Relaxed structures from a DFT study of an O vacancy in amorphous In-Ga-Zn oxide (In:Ga:Zn = 5:1:6)

They can include metastable forms and reference structures, such as a clean host or a free molecule. Learned potentials proposed many of the starting structures, and made any amorphous part.

A periodic cell (Ga6In30O89Zn36, charge +2), relaxed in r2SCAN:
161
Lattice="12.7285 0 0 0 12.7285 0 0 0 12.7285" pbc="T T T"
Zn 0.589 1.96 0.006
O 4.293 3.094 0.098
O 7.35 12.578 0.128
O 8.32 3.041 0.156
O 5.286 7.197 0.15
Ga 12.456 7.401 0.175
In 4.81 5.111 0.296
O 8.106 6.081 0.298
In 6.977 10.543 0.434
O 0.207 5.617 0.471
Zn 11.39 4.438 0.582
O 11.607 2.514 0.691
Zn 3.949 1.295 0.976
O 2.838 5.93 0.994
Zn 9.636 6.943 1.106
O 3.392 9.041 1.062
O 9.054 10.274 1.219
O 2.055 1.307 1.446
O 9.733 0.716 1.52
In 10.643 11.52 1.547
Zn 1.376 12.175 1.519
O 5.785 1.589 1.684
Zn 5.146 8.392 1.741
In 8.183 4.478 1.819
O 0.218 8.22 1.751
O 10.183 5.123 1.937
In 7.698 0.743 2.034
O 5.971 4.631 2.107
O 12.312 12.627 2.228
Zn 1.888 9.137 2.262
O 6.469 9.696 2.292
In 1.316 6.112 2.409
In 11.232 1.672 2.696
O 9.955 7.913 2.741
Zn 8.58 9.365 2.904
O 7.982 2.722 3.028
O 1.533 10.869 3.01
Zn 11.714 8.765 3.136
In 1.92 2.309 3.349
O 12.68 2.934 3.252
O 5.155 7.269 3.337
In 5.813 2.854 3.446
O 7.78 12 3.445
O 10.882 10.599 3.487
O 2.016 4.573 3.632
Ga 6.216 5.849 3.561
O 8.023 5.755 3.611
O 2.151 7.73 3.648
O 12.343 6.196 3.726
O 4.598 12.218 3.824
In 10.108 6.199 4.013
Zn 12.62 11.724 3.984
O 3.852 2.541 4.172
In 6.2 10.785 4.209
Ga 3.817 7.814 4.47
In 2.897 11.338 4.502
O 1.576 0.473 4.552
O 10.239 1.306 4.571
Zn 9.125 2.964 4.571
Zn 9.068 12.524 4.673
In 12.657 4.348 4.784
O 8.169 9.518 4.789
O 4.249 9.581 4.782
O 5.528 4.667 4.86
O 6.388 1.508 5.016
O 10.526 4.326 5.041
O 12.522 8.986 4.969
Zn 0.751 7.31 5.05
Zn 4.587 0.837 5.221
In 3.325 4.443 5.264
In 10.416 9.881 5.512
O 3.478 6.557 5.746
O 10.11 7.578 5.729
O 1.376 3.141 5.772
O 12.126 11.58 5.854
Ga 1.544 1.353 6.194
Zn 8.223 8.204 6.231
O 8.176 3.457 6.274
O 5.978 11.362 6.257
O 0.252 5.881 6.379
O 9.458 11.666 6.351
Ga 7.096 1.941 6.615
O 2.546 11.013 6.597
In 6.423 4.79 6.746
In 0.606 10.102 6.672
O 3.357 1.07 6.763
Zn 4.559 10.178 6.812
Zn 10.103 3.784 6.905
O 7.541 6.554 7.02
In 11.103 0.256 7.096
In 11.511 7.162 7.291
O 3.25 4.27 7.366
Zn 2.968 7.48 7.353
O 0.381 0.916 7.528
O 1.213 8.357 7.489
O 11.304 9.344 7.459
O 5.867 2.906 7.585
Zn 1.391 4.888 7.632
In 7.625 11.376 7.552
O 7.874 0.764 7.748
O 4.525 8.538 7.781
O 7.803 9.302 7.824
O 10.522 2.15 7.868
Zn 3.948 2.494 7.92
O 10.374 5.37 8.007
Zn 3.052 12.28 8.09
Zn 6.2 7.55 8.188
Zn 8.509 5.745 8.532
O 5.753 5.559 8.622
O 2.192 6.393 8.844
O 0.357 3.829 8.89
O 4.461 11.305 8.994
O 10.888 11.996 8.991
Ga 11.17 10.185 9.101
In 8.927 1.867 9.164
In 3.839 5.229 9.324
In 0.685 1.878 9.398
O 8.207 3.809 9.413
O 2.466 0.784 9.485
O 11.948 7.006 9.469
Zn 6.204 3.505 9.606
In 1.202 8.147 9.642
Zn 4.618 9.423 9.648
O 4.238 3.186 9.71
In 11.585 4.907 9.693
Zn 7.838 9.517 9.847
O 0.161 10.014 9.802
O 7.378 11.476 9.779
O 6.188 8.293 9.976
O 9.894 9.385 10.138
O 8.604 6.536 10.295
Zn 10.289 7.504 10.452
In 5.397 12.341 10.543
O 6.638 1.434 10.58
O 3.066 8.985 10.684
O 9.709 1.013 10.937
Zn 11.283 12.471 10.855
O 0.175 0.764 11.132
Zn 8.111 12.66 11.103
Zn 3.35 2.405 11.182
Zn 2.079 12.639 11.164
O 3.429 5.664 11.306
O 10.623 4.44 11.422
In 8.514 4.657 11.397
O 1.553 3.115 11.534
O 6.343 4.448 11.517
In 6.965 7.296 11.625
Zn 0.327 10.176 11.739
O 3.9 0.556 11.836
O 0.95 8.146 11.8
O 7.897 9.137 11.907
O 5.278 10.714 11.905
In 3.145 7.559 12.239
Zn 9.821 9.589 12.189
Zn 1.879 4.816 12.295
Zn 3.478 10.393 12.332
O 11.312 11.014 12.277
In 6.296 2.409 12.406
O 10.729 7.73 12.403
O 1.748 11.285 12.518
Zn 9.938 1.936 12.625

A periodic cell (Ga6In30O89Zn36, charge +2), relaxed in HSE06:
161
Lattice="12.7285 0 0 0 12.7285 0 0 0 12.7285" pbc="T T T"
O 4.305 3.106 0.101
O 8.316 3.053 0.155
O 5.3 7.194 0.151
Ga 12.467 7.396 0.179
O 7.386 12.565 0.155
In 4.816 5.118 0.287
O 8.1 6.082 0.293
O 0.212 5.617 0.486
In 6.993 10.551 0.458
Zn 11.383 4.444 0.576
O 11.597 2.518 0.678
Zn 3.947 1.306 0.964
O 2.845 5.933 0.991
Zn 9.639 6.933 1.11
O 3.398 9.027 1.06
O 9.068 10.266 1.236
O 9.739 0.715 1.506
O 2.055 1.314 1.457
In 10.639 11.524 1.547
Zn 1.377 12.181 1.524
O 5.795 1.593 1.679
O 0.217 8.232 1.743
Zn 5.155 8.393 1.75
In 8.175 4.488 1.815
O 10.169 5.117 1.932
In 7.713 0.76 2.034
O 5.966 4.64 2.107
O 12.305 12.62 2.225
Zn 1.888 9.14 2.256
O 6.468 9.718 2.314
In 1.326 6.107 2.402
In 11.244 1.669 2.67
O 9.957 7.892 2.753
Zn 8.609 9.373 2.931
O 7.961 2.737 3.014
O 1.543 10.873 3.016
Zn 11.709 8.75 3.136
O 12.682 2.926 3.245
In 1.912 2.312 3.35
In 5.809 2.864 3.43
O 5.168 7.275 3.35
O 10.893 10.597 3.486
O 7.767 12.033 3.455
O 2.008 4.577 3.629
Ga 6.216 5.847 3.564
O 8.021 5.752 3.606
O 2.15 7.721 3.624
O 12.348 6.183 3.711
O 4.57 12.232 3.843
In 10.105 6.189 4.018
Zn 12.612 11.705 3.978
O 3.844 2.576 4.144
In 6.177 10.84 4.183
O 10.218 1.318 4.496
Ga 3.808 7.817 4.454
In 2.882 11.345 4.511
O 1.588 0.486 4.554
Zn 9.116 2.966 4.556
Zn 9.092 12.51 4.674
In 12.655 4.346 4.765
O 8.288 9.526 4.825
O 4.226 9.585 4.763
O 5.519 4.684 4.87
O 6.355 1.542 5.02
O 10.534 4.32 5.028
Zn 0.747 7.292 5.03
O 12.52 8.974 4.976
Zn 4.545 0.893 5.194
In 3.314 4.462 5.252
In 10.426 9.878 5.52
O 3.437 6.571 5.726
O 10.127 7.533 5.745
O 1.362 3.144 5.754
O 12.148 11.566 5.863
Ga 1.535 1.364 6.19
O 6.014 11.302 6.238
O 8.171 3.456 6.267
Zn 8.259 8.198 6.268
O 0.243 5.88 6.377
O 9.483 11.687 6.366
Ga 7.086 1.95 6.61
O 2.539 11.008 6.587
In 6.42 4.793 6.745
In 0.612 10.077 6.662
O 3.344 1.083 6.762
Zn 4.563 10.147 6.771
Zn 10.105 3.772 6.887
O 7.535 6.546 7.041
In 11.128 0.218 7.129
O 3.237 4.283 7.343
In 11.506 7.138 7.294
Zn 2.97 7.473 7.357
O 0.374 0.936 7.524
O 1.233 8.373 7.52
O 11.309 9.323 7.457
In 7.639 11.376 7.548
O 5.871 2.922 7.586
Zn 1.376 4.883 7.635
O 7.842 0.768 7.75
O 10.505 2.116 7.833
O 4.533 8.532 7.778
O 7.841 9.322 7.836
Zn 3.949 2.519 7.901
O 10.373 5.342 8.014
Zn 3.063 12.28 8.084
Zn 6.194 7.533 8.213
Zn 8.515 5.724 8.542
O 5.724 5.556 8.607
O 0.346 3.817 8.905
O 2.192 6.386 8.851
O 4.453 11.313 9.019
O 10.919 11.962 8.999
In 8.933 1.864 9.134
Ga 11.178 10.152 9.105
In 3.829 5.227 9.325
In 0.695 1.874 9.392
O 8.204 3.785 9.428
O 2.451 0.779 9.476
O 11.938 6.985 9.459
Zn 6.195 3.495 9.613
Zn 4.609 9.419 9.631
O 4.224 3.199 9.699
In 11.579 4.898 9.69
In 1.203 8.134 9.65
O 0.157 9.979 9.82
O 7.371 11.49 9.772
Zn 7.841 9.537 9.853
O 6.198 8.304 9.986
O 9.9 9.371 10.149
O 8.593 6.528 10.301
Zn 10.286 7.491 10.467
O 6.593 1.42 10.62
In 5.383 12.333 10.563
O 3.077 8.971 10.696
O 9.693 1.02 10.908
Zn 11.278 12.473 10.857
O 0.169 0.779 11.119
Zn 8.084 12.682 11.106
Zn 3.36 2.414 11.183
Zn 2.071 12.647 11.166
O 3.443 5.671 11.306
O 10.612 4.464 11.411
In 8.504 4.659 11.399
O 1.565 3.122 11.541
O 6.345 4.438 11.52
In 6.976 7.319 11.634
Zn 0.33 10.171 11.747
O 3.881 0.563 11.834
O 0.962 8.119 11.796
O 7.896 9.152 11.926
O 5.287 10.751 11.955
In 3.159 7.554 12.242
Zn 9.829 9.585 12.197
Zn 1.89 4.823 12.296
Zn 3.483 10.38 12.335
O 11.31 11.019 12.287
In 6.297 2.425 12.419
O 10.741 7.721 12.413
O 1.75 11.283 12.519
Zn 9.924 1.934 12.612
Zn 0.583 1.976 12.723

A periodic cell (Ga6In30O89Zn36, charge +2), relaxed in r2SCAN:
161
Lattice="12.7285 0 0 0 12.7285 0 0 0 12.7285" pbc="T T T"
O 4.357 3.046 0.093
Ga 12.525 7.394 0.089
O 8.348 3.04 0.19
O 5.356 7.165 0.212
O 7.383 12.578 0.167
In 4.823 5.062 0.3
O 8.165 6.083 0.306
In 6.956 10.545 0.46
Zn 11.373 4.433 0.648
O 11.607 2.514 0.722
O 0.106 5.677 0.755
Zn 3.974 1.266 0.94
O 2.887 5.868 0.943
O 3.426 9.044 0.995
Zn 9.722 6.928 1.084
O 0.104 8.877 1.198
O 9.03 10.22 1.25
O 2.069 1.339 1.411
Zn 1.352 12.242 1.534
O 9.715 0.752 1.571
In 10.557 11.542 1.605
O 5.789 1.576 1.71
In 8.168 4.507 1.843
Zn 5.147 8.388 1.756
O 10.166 5.107 2.007
In 7.689 0.755 2.088
O 5.97 4.641 2.147
Zn 1.859 9.236 2.085
O 12.279 12.625 2.245
O 6.442 9.698 2.309
In 1.42 5.966 2.398
In 11.239 1.682 2.726
O 10.1 7.913 2.709
Zn 8.641 9.312 2.925
Zn 11.827 8.85 3.019
O 1.531 10.908 2.996
O 7.972 2.753 3.059
In 1.958 2.294 3.303
O 12.703 2.904 3.328
O 5.081 7.25 3.349
O 2.075 7.768 3.354
In 5.808 2.866 3.454
O 10.874 10.59 3.515
O 7.81 11.992 3.472
O 2.076 4.476 3.62
O 8.019 5.849 3.614
Ga 6.213 5.885 3.586
O 12.423 6.191 3.716
O 4.624 12.213 3.821
In 10.158 6.21 3.999
Zn 12.619 11.739 3.984
O 3.868 2.528 4.197
In 6.218 10.765 4.198
Ga 3.665 7.846 4.34
O 1.591 0.514 4.542
In 2.903 11.357 4.472
O 10.24 1.293 4.6
Zn 9.145 2.962 4.579
O 4.167 9.563 4.745
Zn 9.099 12.487 4.712
In 12.654 4.349 4.823
O 8.149 9.478 4.77
O 5.499 4.738 4.906
O 12.611 8.946 4.913
O 6.39 1.507 5.013
Zn 0.846 7.251 5.029
O 10.53 4.336 5.062
Zn 4.592 0.83 5.219
In 3.334 4.448 5.264
In 10.473 9.838 5.53
O 2.994 6.653 5.579
O 10.132 7.607 5.723
O 12.13 11.534 5.841
O 1.377 3.222 5.897
Ga 1.56 1.398 6.179
Zn 8.21 8.179 6.203
O 5.964 11.298 6.243
O 8.196 3.425 6.284
O 0.227 5.883 6.415
O 9.471 11.593 6.383
Ga 7.112 1.908 6.609
In 0.647 10.071 6.622
O 2.566 11.027 6.562
O 3.364 1.087 6.761
In 6.466 4.758 6.763
Zn 4.521 10.122 6.769
Zn 10.122 3.726 6.93
O 7.576 6.53 7.005
In 11.111 0.192 7.122
O 3.361 4.316 7.331
In 11.478 7.117 7.303
Zn 2.946 7.474 7.346
O 0.37 0.909 7.465
O 11.386 9.317 7.512
In 7.601 11.322 7.55
O 5.91 2.877 7.609
Zn 1.419 4.831 7.606
O 7.881 0.709 7.724
O 1.304 8.482 7.652
O 4.536 8.479 7.749
O 7.742 9.241 7.828
O 10.509 2.08 7.901
Zn 3.985 2.5 7.908
O 10.36 5.314 8.021
Zn 3.055 12.269 8.067
Zn 6.258 7.569 8.198
Zn 8.502 5.712 8.546
O 5.836 5.54 8.641
O 2.21 6.338 8.801
O 0.353 3.799 8.868
O 4.449 11.275 8.983
O 11.092 11.921 9.019
In 8.873 1.837 9.17
Ga 11.235 10.098 9.203
In 0.653 1.839 9.337
In 3.896 5.242 9.29
O 8.224 3.79 9.437
O 11.906 6.979 9.436
O 2.41 0.727 9.454
Zn 6.21 3.521 9.641
Zn 4.548 9.388 9.621
O 4.235 3.175 9.699
In 11.607 4.889 9.704
In 1.196 8.056 9.721
O 7.372 11.465 9.771
Zn 7.791 9.508 9.869
O 6.127 8.279 10.008
O 9.83 9.374 10.13
O 8.586 6.521 10.299
O 0.011 9.731 10.259
Zn 10.27 7.495 10.432
In 5.374 12.343 10.521
O 6.662 1.403 10.576
O 3.002 9.008 10.737
O 9.688 1.01 10.938
Zn 11.282 12.526 10.865
O 0.175 0.836 11.146
Zn 8.109 12.617 11.126
Zn 3.316 2.504 11.214
Zn 2.052 12.659 11.171
O 3.627 5.653 11.273
In 8.552 4.642 11.416
O 6.394 4.416 11.54
O 10.667 4.47 11.462
O 1.549 3.278 11.554
O 1.169 7.127 11.628
In 6.98 7.276 11.634
O 3.865 0.584 11.791
O 7.866 9.142 11.919
O 5.264 10.768 11.928
Zn 1.778 5.09 12.105
Zn 0.134 10.276 12.109
In 3.288 7.521 12.211
Zn 9.793 9.58 12.189
O 10.777 7.722 12.347
Zn 3.447 10.41 12.286
O 11.125 11.155 12.311
In 6.348 2.372 12.413
Zn 9.943 1.912 12.646
O 1.719 11.319 12.553
Zn 0.596 2.084 12.699

A periodic cell (Ga6In30O89Zn36, charge +2), relaxed in HSE06:
161
Lattice="12.7285 0 0 0 12.7285 0 0 0 12.7285" pbc="T T T"
O 4.372 3.06 0.097
Ga 12.534 7.391 0.091
O 8.342 3.052 0.188
O 5.367 7.165 0.213
O 7.427 12.553 0.192
In 4.828 5.071 0.293
O 8.159 6.083 0.303
In 6.973 10.548 0.484
Zn 11.369 4.442 0.646
O 11.6 2.523 0.713
O 0.11 5.682 0.764
Zn 3.974 1.276 0.926
O 2.896 5.868 0.942
O 3.433 9.032 0.994
Zn 9.723 6.918 1.09
O 0.112 8.87 1.195
O 9.047 10.215 1.267
O 2.075 1.345 1.425
Zn 1.357 12.248 1.54
O 9.726 0.753 1.555
In 10.557 11.55 1.598
O 5.805 1.575 1.694
In 8.16 4.517 1.84
Zn 5.155 8.391 1.766
O 10.152 5.102 2.005
In 7.709 0.771 2.079
O 5.966 4.646 2.147
Zn 1.864 9.236 2.082
O 12.275 12.62 2.242
O 6.436 9.725 2.334
In 1.427 5.955 2.392
In 11.254 1.678 2.704
O 10.11 7.89 2.72
O 7.953 2.765 3.043
Zn 11.826 8.839 3.017
Zn 8.693 9.328 2.954
O 1.537 10.909 3
In 1.951 2.3 3.303
O 12.704 2.897 3.324
O 2.073 7.752 3.333
In 5.805 2.867 3.43
O 5.09 7.258 3.363
O 10.886 10.585 3.506
O 7.799 12.03 3.482
O 2.072 4.478 3.62
O 8.014 5.846 3.608
Ga 6.208 5.881 3.587
O 12.427 6.168 3.712
O 4.588 12.23 3.839
In 10.158 6.197 4.003
Zn 12.606 11.713 3.977
O 3.864 2.562 4.167
In 6.193 10.836 4.165
Ga 3.653 7.844 4.325
O 1.606 0.528 4.543
O 10.219 1.306 4.529
In 2.882 11.361 4.482
Zn 9.132 2.964 4.565
O 4.131 9.564 4.725
Zn 9.115 12.483 4.722
In 12.649 4.341 4.811
O 8.304 9.494 4.814
O 5.488 4.756 4.914
O 12.616 8.938 4.917
O 6.357 1.537 5.015
Zn 0.836 7.233 5.017
O 10.534 4.328 5.054
Zn 4.548 0.887 5.196
In 3.326 4.462 5.255
In 10.469 9.831 5.533
O 2.979 6.664 5.569
O 10.154 7.561 5.736
O 12.139 11.517 5.848
O 1.363 3.224 5.883
Ga 1.55 1.406 6.175
Zn 8.249 8.17 6.238
O 5.998 11.232 6.217
O 8.186 3.424 6.276
O 0.216 5.878 6.417
O 9.488 11.617 6.405
Ga 7.093 1.921 6.605
In 0.644 10.047 6.617
O 2.554 11.022 6.554
Zn 4.52 10.085 6.72
O 3.349 1.101 6.763
In 6.46 4.768 6.756
Zn 10.116 3.707 6.917
O 7.572 6.522 7.026
In 11.128 0.153 7.155
O 3.342 4.329 7.312
In 11.469 7.088 7.309
Zn 2.938 7.471 7.343
O 0.356 0.927 7.456
O 11.385 9.293 7.51
In 7.607 11.319 7.546
O 5.907 2.901 7.603
Zn 1.4 4.822 7.61
O 7.832 0.713 7.728
O 1.329 8.515 7.69
O 4.539 8.471 7.744
O 7.759 9.252 7.836
O 10.482 2.042 7.875
Zn 3.984 2.526 7.894
O 10.358 5.283 8.03
Zn 3.065 12.264 8.062
Zn 6.259 7.565 8.215
O 5.81 5.537 8.627
Zn 8.507 5.69 8.557
O 2.208 6.334 8.802
O 0.344 3.783 8.89
O 4.446 11.286 9.01
O 11.133 11.884 9.029
In 8.865 1.83 9.147
Ga 11.247 10.062 9.208
In 0.656 1.827 9.326
In 3.883 5.246 9.288
O 2.39 0.719 9.441
O 11.897 6.953 9.43
O 8.218 3.769 9.452
Zn 6.199 3.548 9.637
Zn 4.543 9.385 9.602
O 4.225 3.195 9.689
In 11.598 4.875 9.702
In 1.203 8.044 9.731
O 7.372 11.473 9.762
Zn 7.797 9.523 9.874
O 6.138 8.288 10.019
O 9.837 9.36 10.139
O 8.577 6.514 10.307
O 0.006 9.691 10.277
Zn 10.27 7.482 10.448
In 5.366 12.337 10.542
O 6.631 1.382 10.616
O 3.018 8.992 10.747
O 9.676 1.015 10.912
Zn 11.274 12.526 10.863
O 0.166 0.851 11.13
Zn 8.089 12.63 11.131
Zn 3.329 2.517 11.216
Zn 2.047 12.669 11.171
O 3.643 5.667 11.27
In 8.543 4.646 11.42
O 6.396 4.415 11.542
O 10.653 4.484 11.452
O 1.566 3.288 11.568
O 1.177 7.126 11.633
In 6.989 7.296 11.643
O 3.852 0.597 11.783
O 7.868 9.152 11.938
O 5.274 10.806 11.978
Zn 1.796 5.099 12.107
Zn 0.141 10.278 12.113
In 3.299 7.518 12.217
Zn 9.802 9.576 12.196
Zn 3.456 10.397 12.29
O 11.129 11.156 12.317
In 6.349 2.393 12.415
O 10.786 7.713 12.358
Zn 9.932 1.917 12.631
O 1.725 11.323 12.553
Zn 0.588 2.099 12.683

A periodic cell (Ga6In30O89Zn36, charge +2), relaxed in r2SCAN:
161
Lattice="12.7285 0 0 0 12.7285 0 0 0 12.7285" pbc="T T T"
O 8.224 3.014 0.199
O 7.405 12.7 0.219
O 7.995 6.025 0.329
O 5.131 7.065 0.269
O 0.172 5.457 0.353
Zn 11.222 4.537 0.451
Ga 12.674 7.382 0.457
In 7.066 10.61 0.478
O 11.609 2.652 0.613
In 4.631 4.94 0.565
Zn 9.609 6.909 1.137
O 3.497 9.27 1.179
O 9.156 10.435 1.316
O 2.755 4.091 1.412
O 1.759 7.192 1.446
O 12.638 9.083 1.425
Zn 1.603 12.037 1.433
O 12.606 0.28 1.501
In 10.833 11.688 1.451
O 2.784 0.822 1.562
O 9.877 0.84 1.594
Zn 5.15 8.428 1.822
O 5.867 1.573 1.881
In 8.116 4.444 1.871
O 10.114 5.109 1.935
Zn 4.447 0.341 2.247
In 7.88 0.841 2.177
O 5.928 4.581 2.229
In 1.216 5.376 2.298
Zn 1.817 9.009 2.3
O 6.572 9.69 2.325
In 11.597 1.867 2.601
In 2.164 2.289 2.84
O 9.993 7.986 2.755
Zn 8.59 9.341 2.863
O 0.358 3.379 3.017
Zn 11.648 9.073 3.074
O 1.565 10.932 3.066
O 8.005 2.762 3.169
O 5.036 7.162 3.314
O 11.103 11.129 3.488
In 5.816 2.877 3.647
O 8.021 5.888 3.552
O 12.273 6.244 3.579
O 7.932 12.111 3.597
Ga 6.222 5.843 3.666
O 4.654 12.037 3.849
In 10.123 6.235 4.02
O 3.741 2.769 4.065
Zn 0.136 11.948 4.134
O 1.968 5.598 4.227
O 1.218 0.882 4.345
O 2.378 8.537 4.29
In 6.509 10.738 4.337
O 10.614 1.385 4.386
In 3.117 10.691 4.42
Zn 9.659 12.39 4.401
Zn 9.327 2.878 4.584
Ga 4.046 7.817 4.715
Zn 0.816 7.29 4.791
O 8.292 9.489 4.83
In 12.716 4.505 4.892
O 12.351 8.945 4.931
O 5.581 4.659 4.968
O 4.83 9.492 5.003
O 10.641 4.354 5.075
O 6.231 1.554 5.183
In 3.312 4.47 5.24
Zn 4.839 0.339 5.608
In 10.434 9.796 5.679
O 10.002 7.511 5.836
Ga 1.539 1.523 6.038
O 1.403 3.383 5.965
O 12.303 11.543 5.987
O 4.041 6.585 6.059
O 8.404 3.332 6.229
O 6.059 11.554 6.319
O 9.62 11.723 6.264
Zn 8.156 8.128 6.357
O 0.267 6.026 6.458
O 2.688 10.977 6.478
In 0.734 9.966 6.575
O 3.33 1.084 6.718
Ga 7.118 2.139 6.654
Zn 10.167 3.703 6.953
In 5.63 5.14 7.048
Zn 4.779 10.233 7.013
In 11.225 0.221 7.201
O 7.292 6.537 7.213
O 3.462 4.377 7.352
In 11.419 7.067 7.359
O 0.477 1.028 7.472
Zn 3.116 7.464 7.539
O 11.44 9.234 7.535
Zn 1.465 4.934 7.646
In 7.846 11.505 7.551
O 7.849 0.85 7.743
O 5.886 3.076 7.685
O 1.474 8.472 7.676
Zn 3.966 2.537 7.838
O 7.998 9.445 7.81
O 10.592 2.108 8.046
O 4.618 8.607 7.976
Zn 3.011 12.267 8.012
O 10.305 5.295 8.082
Zn 6.162 7.53 8.492
Zn 8.396 5.611 8.571
O 4.507 11.309 8.909
O 10.709 11.818 8.929
O 0.515 3.898 9.043
O 2.248 6.351 8.976
O 5.52 5.655 9.113
In 8.847 1.919 9.224
Ga 11.244 10.073 9.174
In 0.712 1.876 9.402
O 8.016 3.837 9.514
O 11.928 6.981 9.503
O 2.345 0.446 9.611
Zn 6.043 3.265 9.748
In 11.596 4.874 9.719
In 1.211 8.163 9.731
O 3.982 3.013 9.755
In 3.655 5.092 9.795
Zn 4.634 9.466 9.805
O 7.509 11.457 9.818
Zn 8.008 9.511 9.863
O 0.252 10.174 9.932
O 6.311 8.473 10.131
O 9.98 9.261 10.237
O 6.87 1.44 10.432
O 8.499 6.505 10.366
In 5.539 12.304 10.409
Zn 1.254 11.829 10.53
Zn 10.277 7.355 10.625
O 12.632 0.573 10.835
O 3.113 8.918 10.804
Zn 10.995 12.337 10.779
O 9.696 1.066 10.988
Zn 3.186 1.723 11.067
Zn 8.177 12.644 11.164
O 10.468 4.415 11.352
In 8.341 4.609 11.453
O 1.515 2.583 11.555
O 5.862 3.976 11.848
O 3.124 5.545 11.789
In 6.894 7.356 11.771
O 0.876 8.108 11.785
O 4.596 0.789 11.856
O 5.365 10.744 11.895
O 7.985 9.08 12.123
Zn 0.22 9.973 12.216
O 11.236 11.002 12.221
Zn 3.535 10.484 12.327
Zn 1.703 4.284 12.38
Zn 9.909 9.468 12.371
O 1.753 11.235 12.364
In 6.239 1.958 12.472
In 3.006 7.627 12.467
O 10.846 7.596 12.537
Zn 0.227 1.457 12.553
Zn 9.899 2.01 12.671

A periodic cell (Ga6In30O89Zn36, charge +2), relaxed in HSE06:
161
Lattice="12.7285 0 0 0 12.7285 0 0 0 12.7285" pbc="T T T"
O 8.219 3.036 0.177
O 7.398 12.694 0.231
O 7.997 6.017 0.312
O 5.144 7.051 0.262
O 0.18 5.457 0.377
Zn 11.232 4.539 0.451
Ga 12.686 7.376 0.46
In 7.068 10.611 0.483
O 11.582 2.651 0.601
In 4.634 4.937 0.561
Zn 9.614 6.905 1.142
O 3.506 9.249 1.173
O 9.159 10.448 1.322
O 2.769 4.113 1.412
O 1.774 7.181 1.439
O 12.653 9.062 1.435
In 10.825 11.705 1.446
Zn 1.594 12.049 1.443
O 12.597 0.296 1.493
O 2.779 0.828 1.597
O 9.859 0.836 1.576
Zn 5.162 8.418 1.821
O 5.873 1.571 1.882
In 8.111 4.447 1.857
O 10.102 5.107 1.925
In 7.877 0.837 2.186
O 5.931 4.587 2.226
Zn 4.45 0.349 2.26
In 1.236 5.376 2.298
Zn 1.829 9.002 2.297
O 6.57 9.706 2.324
In 11.59 1.872 2.574
O 9.988 7.984 2.764
In 2.151 2.281 2.868
Zn 8.593 9.351 2.868
O 0.361 3.372 3.004
O 7.994 2.767 3.147
Zn 11.636 9.092 3.072
O 1.58 10.935 3.077
O 5.062 7.173 3.329
O 8.028 5.877 3.546
O 11.116 11.145 3.467
In 5.814 2.887 3.636
O 12.272 6.235 3.58
O 7.925 12.128 3.615
Ga 6.23 5.839 3.662
O 4.649 12.03 3.855
O 3.742 2.794 4.043
In 10.124 6.235 4.017
Zn 0.143 11.947 4.148
O 1.962 5.588 4.224
O 10.6 1.398 4.331
O 2.38 8.533 4.288
In 6.511 10.74 4.337
O 1.218 0.89 4.363
In 3.12 10.687 4.424
Zn 9.674 12.383 4.401
Zn 9.323 2.89 4.56
Ga 4.051 7.822 4.712
Zn 0.803 7.29 4.787
O 8.295 9.497 4.834
In 12.715 4.509 4.876
O 12.331 8.957 4.943
O 5.576 4.669 4.963
O 4.827 9.498 4.997
O 10.649 4.36 5.067
O 6.206 1.585 5.187
In 3.311 4.474 5.222
Zn 4.844 0.336 5.602
In 10.419 9.777 5.718
O 9.996 7.506 5.845
Ga 1.533 1.533 6.05
O 1.39 3.389 5.951
O 12.325 11.546 6.01
O 4.038 6.598 6.056
O 8.414 3.316 6.215
O 6.064 11.545 6.314
O 9.639 11.717 6.27
Zn 8.145 8.123 6.367
O 0.256 6.031 6.452
O 2.685 10.969 6.469
Ga 7.114 2.151 6.649
In 0.731 9.955 6.573
O 3.326 1.089 6.721
Zn 10.169 3.685 6.944
In 5.611 5.146 7.039
Zn 4.77 10.23 7.012
In 11.241 0.197 7.229
O 7.276 6.531 7.227
O 3.462 4.378 7.312
In 11.411 7.053 7.355
O 0.466 1.051 7.48
Zn 3.118 7.47 7.547
O 11.44 9.215 7.547
In 7.844 11.516 7.537
Zn 1.457 4.92 7.632
O 7.822 0.851 7.742
O 5.899 3.1 7.685
O 1.487 8.501 7.702
Zn 3.982 2.554 7.818
O 8.035 9.472 7.796
O 10.559 2.071 8.029
O 4.625 8.608 7.985
Zn 3.019 12.271 8.012
O 10.308 5.28 8.075
Zn 6.14 7.504 8.521
Zn 8.398 5.597 8.571
O 4.507 11.315 8.921
O 10.74 11.795 8.938
O 0.498 3.88 9.032
O 2.241 6.341 8.969
O 5.489 5.646 9.1
In 8.83 1.905 9.216
Ga 11.253 10.05 9.188
In 0.722 1.873 9.406
O 8.025 3.824 9.533
O 11.92 6.971 9.491
O 2.331 0.443 9.608
O 3.97 3.031 9.735
In 11.603 4.878 9.699
In 1.215 8.157 9.737
Zn 6.039 3.27 9.758
In 3.641 5.095 9.799
Zn 4.643 9.462 9.809
Zn 8.013 9.521 9.841
O 7.504 11.465 9.814
O 0.25 10.158 9.956
O 6.332 8.471 10.141
O 9.977 9.257 10.247
O 6.862 1.435 10.438
O 8.498 6.498 10.364
In 5.54 12.294 10.419
Zn 10.281 7.353 10.638
Zn 1.248 11.834 10.552
O 12.633 0.588 10.831
O 3.127 8.897 10.815
Zn 11.004 12.341 10.779
O 9.686 1.057 10.971
Zn 3.194 1.732 11.045
Zn 8.158 12.654 11.171
O 10.494 4.456 11.338
In 8.383 4.616 11.446
O 1.522 2.594 11.552
O 4.6 0.792 11.836
O 3.132 5.551 11.781
In 6.907 7.361 11.779
O 0.884 8.092 11.782
O 5.819 3.942 11.864
O 5.371 10.754 11.906
O 7.983 9.072 12.161
Zn 0.224 9.963 12.224
O 11.238 11.006 12.234
Zn 3.536 10.459 12.329
Zn 1.719 4.289 12.392
Zn 9.91 9.473 12.379
O 1.755 11.229 12.377
Zn 0.222 1.483 12.543
In 6.23 1.952 12.473
In 3.014 7.614 12.471
O 10.854 7.597 12.548
Zn 9.872 2 12.662
